Relaxed structures from a DFT study of CH3C(C)CH3 adsorbed on Al/Co-terminated CoAl(110)

They can include metastable forms and reference structures, such as a clean host or a free molecule. Learned potentials proposed many of the starting structures, and made any amorphous part.

A slab (Al32C4Co32H6), relaxed in rev-vdW-DF2 with the first 32 atoms held:
74
Lattice="9.8332 0 0 -3.2777 9.2708 0 0 0 22.5" pbc="T T F"
Al 0 0 6
Co 2.458 0 6
Al 4.917 0 6
Co 7.375 0 6
Co -0.819 2.318 6
Al 1.639 2.318 6
Co 4.097 2.318 6
Al 6.555 2.318 6
Al -1.639 4.635 6
Co 0.819 4.635 6
Al 3.278 4.635 6
Co 5.736 4.635 6
Co -2.458 6.953 6
Al 0 6.953 6
Co 2.458 6.953 6
Al 4.917 6.953 6
Co 0.819 1.159 8.007
Al 3.278 1.159 8.007
Co 5.736 1.159 8.007
Al 8.194 1.159 8.007
Al 0 3.477 8.007
Co 2.458 3.477 8.007
Al 4.917 3.477 8.007
Co 7.375 3.477 8.007
Co -0.819 5.794 8.007
Al 1.639 5.794 8.007
Co 4.097 5.794 8.007
Al 6.555 5.794 8.007
Al -1.639 8.112 8.007
Co 0.819 8.112 8.007
Al 3.278 8.112 8.007
Co 5.736 8.112 8.007
Co 7.361 0.013 10.007
Al 9.832 0 10.003
Al 1.63 2.325 10.016
Co 4.114 2.309 10.007
Al 6.56 2.324 10.029
Co 9.007 2.318 9.999
Co 0.813 4.641 9.993
Al 3.278 4.634 10.003
Co 5.738 4.629 9.999
Al 8.193 4.633 10.017
Co -2.45 6.949 9.993
Al 4.926 6.948 10.016
Al -0.002 6.95 10.04
Co 2.444 6.965 10.015
Co -0.804 9.262 10.015
Al 1.634 9.264 10.008
Co 0.798 1.136 11.932
Co 2.466 3.509 11.93
Co 4.082 5.767 11.931
Co 5.763 8.13 11.93
Co 5.674 1.071 12.035
Co 7.379 3.483 11.954
Co -0.835 5.772 11.953
Al 3.206 1.231 12.083
Al 8.183 1.156 12.145
Al 0.014 3.459 12.136
Al 4.917 3.465 12.145
Al 1.631 5.791 12.113
Al 6.534 5.802 12.136
Al -1.64 8.103 12.113
Al 3.369 8.069 12.083
Co 0.846 8.151 12.103
C 4.965 0.07 13.325
C 1.152 8.587 14.358
H 2.631 0.553 14.612
H 2.91 7.296 14.615
C 1.994 7.601 15.14
C -0.056 9.061 15.14
H 1.416 6.693 15.373
H -0.722 8.216 15.374
H 3.559 0.222 16.099
H 2.289 8.062 16.1

A slab (Al32C4Co32H6), relaxed in rev-vdW-DF2 with the first 32 atoms held:
74
Lattice="9.8332 0 0 -3.2777 9.2708 0 0 0 22.5" pbc="T T F"
Al 0 0 6
Co 2.458 0 6
Al 4.917 0 6
Co 7.375 0 6
Co -0.819 2.318 6
Al 1.639 2.318 6
Co 4.097 2.318 6
Al 6.555 2.318 6
Al -1.639 4.635 6
Co 0.819 4.635 6
Al 3.278 4.635 6
Co 5.736 4.635 6
Co -2.458 6.953 6
Al 0 6.953 6
Co 2.458 6.953 6
Al 4.917 6.953 6
Co 0.819 1.159 8.007
Al 3.278 1.159 8.007
Co 5.736 1.159 8.007
Al 8.194 1.159 8.007
Al 0 3.477 8.007
Co 2.458 3.477 8.007
Al 4.917 3.477 8.007
Co 7.375 3.477 8.007
Co -0.819 5.794 8.007
Al 1.639 5.794 8.007
Co 4.097 5.794 8.007
Al 6.555 5.794 8.007
Al -1.639 8.112 8.007
Co 0.819 8.112 8.007
Al 3.278 8.112 8.007
Co 5.736 8.112 8.007
Al 0 0 10.022
Co 2.454 0.006 10
Co -0.813 2.317 10.001
Al 1.638 2.32 10.018
Co 4.094 2.318 10.002
Al 6.562 2.313 10.02
Al -1.636 4.636 10.007
Co 0.831 4.645 10.012
Al 3.284 4.631 10.001
Co 5.735 4.639 10.002
Co 2.453 6.939 10.012
Al -0.009 6.96 10.019
Al 4.915 6.953 10.018
Co 7.367 6.955 10
Al 1.639 9.268 10.007
Co 4.099 9.265 10.001
Co 5.742 1.126 11.938
Co 0.832 1.168 11.946
Co 7.407 3.482 11.938
Co -0.839 5.781 11.933
Co 0.825 8.134 11.933
Co 5.731 8.097 11.947
Co 2.543 3.531 11.992
Co 4.073 5.696 11.993
Al 8.197 1.157 12.135
Al 4.991 3.424 12.134
Al 0.034 3.487 12.134
Al -1.633 8.107 12.133
Al 3.279 8.076 12.134
Al 3.284 1.175 12.154
Al 1.564 5.847 12.206
Al 6.543 5.783 12.154
C 3.013 4.822 13.338
C 2.784 4.983 14.676
H 1.481 3.26 14.829
H 3.969 6.789 14.831
C 1.949 4.017 15.471
C 3.414 6.092 15.472
H 1.17 4.553 16.039
H 2.649 6.645 16.043
H 2.58 3.495 16.212
H 4.119 5.671 16.211

A slab (Al32C4Co32H6), relaxed in rev-vdW-DF2 with the first 32 atoms held:
74
Lattice="9.8332 0 0 -3.2777 9.2708 0 0 0 22.5" pbc="T T F"
Al 0 0 6
Co 2.458 0 6
Al 4.917 0 6
Co 7.375 0 6
Co -0.819 2.318 6
Al 1.639 2.318 6
Co 4.097 2.318 6
Al 6.555 2.318 6
Al -1.639 4.635 6
Co 0.819 4.635 6
Al 3.278 4.635 6
Co 5.736 4.635 6
Co -2.458 6.953 6
Al 0 6.953 6
Co 2.458 6.953 6
Al 4.917 6.953 6
Co 0.819 1.159 8.007
Al 3.278 1.159 8.007
Co 5.736 1.159 8.007
Al 8.194 1.159 8.007
Al 0 3.477 8.007
Co 2.458 3.477 8.007
Al 4.917 3.477 8.007
Co 7.375 3.477 8.007
Co -0.819 5.794 8.007
Al 1.639 5.794 8.007
Co 4.097 5.794 8.007
Al 6.555 5.794 8.007
Al -1.639 8.112 8.007
Co 0.819 8.112 8.007
Al 3.278 8.112 8.007
Co 5.736 8.112 8.007
Al 4.914 0 10.019
Co 7.367 0.002 10
Al 9.824 0.007 10.019
Al 1.639 2.315 10.007
Co 4.099 2.312 10.001
Al 6.555 2.318 10.022
Co 9.009 2.325 10
Al -1.639 4.638 10.019
Co 0.816 4.636 10.002
Al 3.284 4.631 10.02
Co 5.742 4.635 10.001
Al 0.006 6.949 10.001
Co -2.447 6.963 10.012
Co 2.457 6.957 10.002
Al 4.919 6.954 10.007
Co -0.825 9.257 10.012
Co 5.731 1.145 11.947
Co 0.825 1.183 11.932
Co 2.463 3.443 11.938
Co 7.386 3.486 11.947
Co 4.13 5.801 11.938
Co 5.715 8.099 11.932
Co -0.735 5.85 11.993
Co 0.795 8.013 11.993
Al 3.279 1.123 12.133
Al 8.201 1.154 12.133
Al 4.919 3.475 12.135
Al 1.714 5.741 12.134
Al 6.589 5.805 12.133
Al 0.006 3.493 12.154
Al 3.264 8.101 12.154
Al -1.716 8.167 12.205
C -0.27 7.144 13.339
C -0.511 7.314 14.672
H -1.812 5.59 14.827
H 0.679 9.117 14.827
C -1.356 6.357 15.467
C 0.11 8.43 15.467
H -2.147 6.898 16.014
H -0.663 8.994 16.017
H -0.736 5.848 16.226
H 0.799 8.015 16.224
